Relaxed structures: Fm-3m CoSi2(111) on Fd-3m C(111)

4 cells of CoSi2(111) on 9 of C(111), with [01-1] along [10-1]; the film is strained by +0.6% and +0.6% in the plane and −0.3% along its normal. The learned potential PET-MAD placed the film on the substrate, for up to three pairs of terminations. DFT then relaxed up to 6 Å on each side of the interface, with the rest of the substrate held and the rest of the film rigid, and the same atoms of each slab alone.

The slab of Fd-3m C(111) alone (126 C and 9 H atoms), relaxed in r2SCAN+rVV10:
135
Lattice="7.5494 0 0 -3.7747 6.5379 0 0 0 28" pbc="T T F"
H 1.26 0.726 7.021
H 3.776 0.726 7.021
H 6.293 0.726 7.021
H 0.002 2.905 7.021
H 2.518 2.905 7.021
H 5.035 2.905 7.021
H -1.257 5.085 7.021
H 1.26 5.085 7.021
H 3.776 5.085 7.021
C 1.259 0.726 8.121
C 3.775 0.726 8.121
C 6.292 0.726 8.121
C 0 2.905 8.121
C 2.517 2.905 8.121
C 5.033 2.905 8.121
C -1.258 5.085 8.121
C 1.259 5.085 8.121
C 3.775 5.085 8.121
C 0.001 1.452 8.605
C 2.517 1.452 8.605
C 5.034 1.452 8.605
C -1.258 3.631 8.605
C 1.259 3.631 8.605
C 3.775 3.631 8.605
C -2.516 5.811 8.605
C 0.001 5.811 8.605
C 2.517 5.811 8.605
C 0 1.452 10.147
C 2.517 1.452 10.147
C 5.033 1.452 10.147
C -1.258 3.632 10.147
C 1.258 3.632 10.147
C 3.775 3.632 10.147
C -2.516 5.811 10.147
C 0 5.811 10.147
C 2.517 5.811 10.147
C 0 0 10.66
C 2.517 0 10.66
C 5.033 0 10.66
C -1.258 2.179 10.66
C 1.259 2.179 10.66
C 3.775 2.179 10.66
C -2.516 4.358 10.66
C 0 4.358 10.66
C 2.517 4.358 10.66
C 0 0 12.197
C 2.517 0 12.197
C 5.033 0 12.197
C -1.258 2.179 12.197
C 1.258 2.179 12.197
C 3.775 2.179 12.197
C -2.517 4.359 12.197
C 0 4.359 12.197
C 2.516 4.359 12.197
C 1.258 0.726 12.711
C 3.775 0.726 12.711
C 6.291 0.726 12.711
C 0 2.906 12.711
C 2.516 2.906 12.711
C 5.033 2.906 12.711
C -1.258 5.085 12.711
C 1.258 5.085 12.711
C 3.775 5.085 12.711
C 1.258 0.726 14.252
C 3.775 0.726 14.252
C 6.291 0.726 14.252
C 0 2.906 14.252
C 2.516 2.906 14.252
C 5.033 2.906 14.252
C -1.258 5.085 14.252
C 1.258 5.085 14.252
C 3.775 5.085 14.252
C 0 1.453 14.766
C 2.517 1.453 14.766
C 5.033 1.453 14.766
C -1.258 3.632 14.766
C 1.258 3.632 14.766
C 3.775 3.632 14.766
C -2.517 5.811 14.766
C 0 5.811 14.766
C 2.517 5.811 14.766
C 0 1.453 16.307
C 2.517 1.453 16.307
C 5.033 1.453 16.307
C -1.258 3.632 16.307
C 1.258 3.632 16.307
C 3.775 3.632 16.307
C -2.517 5.811 16.307
C 0 5.811 16.307
C 2.517 5.811 16.307
C 0 0 16.82
C 2.517 0 16.82
C 5.033 0 16.82
C -1.258 2.179 16.82
C 1.258 2.179 16.82
C 3.775 2.179 16.82
C -2.517 4.359 16.82
C 0 4.359 16.82
C 2.516 4.359 16.82
C 2.518 0.001 18.377
C 5.039 0 18.379
C -1.257 2.181 18.376
C 1.259 2.177 18.378
C 3.776 2.178 18.376
C -2.513 4.355 18.377
C 0.002 4.36 18.377
C 2.52 4.355 18.377
C 3.774 6.533 18.377
C 1.256 0.723 18.858
C 3.778 0.725 18.857
C 6.296 0.73 18.861
C 0.002 2.906 18.857
C 2.518 2.903 18.86
C 5.034 2.903 18.86
C -1.257 5.086 18.859
C 1.262 5.084 18.858
C 3.777 5.081 18.858
C 1.264 0.725 20.547
C 3.78 0.724 20.549
C 6.295 0.725 20.549
C 0.006 2.903 20.549
C 2.52 2.905 20.549
C 5.039 2.905 20.548
C -1.254 5.085 20.548
C 1.263 5.083 20.547
C 3.78 5.083 20.55
C 0.005 1.45 20.816
C 2.521 1.452 20.815
C 5.037 1.452 20.816
C -1.252 3.631 20.815
C 1.263 3.631 20.817
C 3.78 3.63 20.816
C -2.512 5.811 20.816
C 0.006 5.809 20.815
C 2.521 5.809 20.815

The strained slab of Fm-3m CoSi2(111) alone (16 Co and 32 Si atoms), relaxed in r2SCAN+rVV10:
48
Lattice="7.5494 0 0 -3.7747 6.5379 0 0 0 24" pbc="T T F"
Si 1.357 2.114 6.807
Si 5.132 2.114 6.807
Si -0.53 5.383 6.807
Si 3.245 5.383 6.807
Co -0.534 3.206 7.447
Co 3.24 3.206 7.447
Co -2.422 6.475 7.447
Co 1.353 6.475 7.447
Si -0.536 1.028 8.185
Si 3.239 1.028 8.185
Si -2.423 4.297 8.185
Si 1.352 4.297 8.185
Si -0.531 3.204 9.724
Si 3.244 3.204 9.724
Si -2.418 6.473 9.724
Si 1.356 6.473 9.724
Co -0.534 1.026 10.486
Co 3.241 1.026 10.486
Co -2.421 4.295 10.486
Co 1.354 4.295 10.486
Si 1.35 2.118 11.213
Si 5.125 2.118 11.213
Si -0.537 5.387 11.212
Si 3.238 5.387 11.213
Si -0.515 1.015 12.769
Si 3.26 1.015 12.769
Si -2.402 4.284 12.769
Si 1.372 4.284 12.769
Co 1.371 2.102 13.524
Co 5.146 2.102 13.524
Co -0.516 5.371 13.524
Co 3.259 5.371 13.524
Si -0.515 3.196 14.285
Si 3.259 3.196 14.285
Si -2.403 6.465 14.285
Si 1.372 6.465 14.285
Si 1.374 2.104 15.821
Si 5.148 2.104 15.821
Si -0.514 5.373 15.821
Si 3.261 5.373 15.821
Co -0.512 3.193 16.582
Co 3.262 3.193 16.582
Co -2.4 6.462 16.582
Co 1.375 6.462 16.582
Si -0.516 1.014 17.192
Si 3.259 1.014 17.192
Si -2.403 4.283 17.192
Si 1.372 4.283 17.192
